Relaxed point defects in LaCuGa3 (I4mm)

Each is one defect in a periodic cell, named by the atoms that it adds and removes. Nearby atoms may have rearranged, and its site needn't be the most stable one. Unless it was free, the lattice is the bulk crystal's, which may come from another functional.

One interstitial H atom (Cu2Ga6HLa2), relaxed in r2SCAN with the lattice free:
11
Lattice="2.1729 -2.1655 5.1347 -0.0095 -0.0343 -10.2797 4.3238 4.3032 -20.5411" pbc="T T T"
Ga 4.391 4.157 -24.505
Ga 2.155 1.964 -19.342
Ga 4.367 2.296 -17.986
H 4.361 1.566 -16.366
La 2.195 2.081 -15.255
Ga 2.203 -0.007 -12.682
Ga 4.404 2.036 -12.691
Cu 2.228 2.149 -11.511
Ga 2.211 -0.138 -7.552
Cu 2.227 -2.105 -1.241
La 0.053 -0.045 0.075
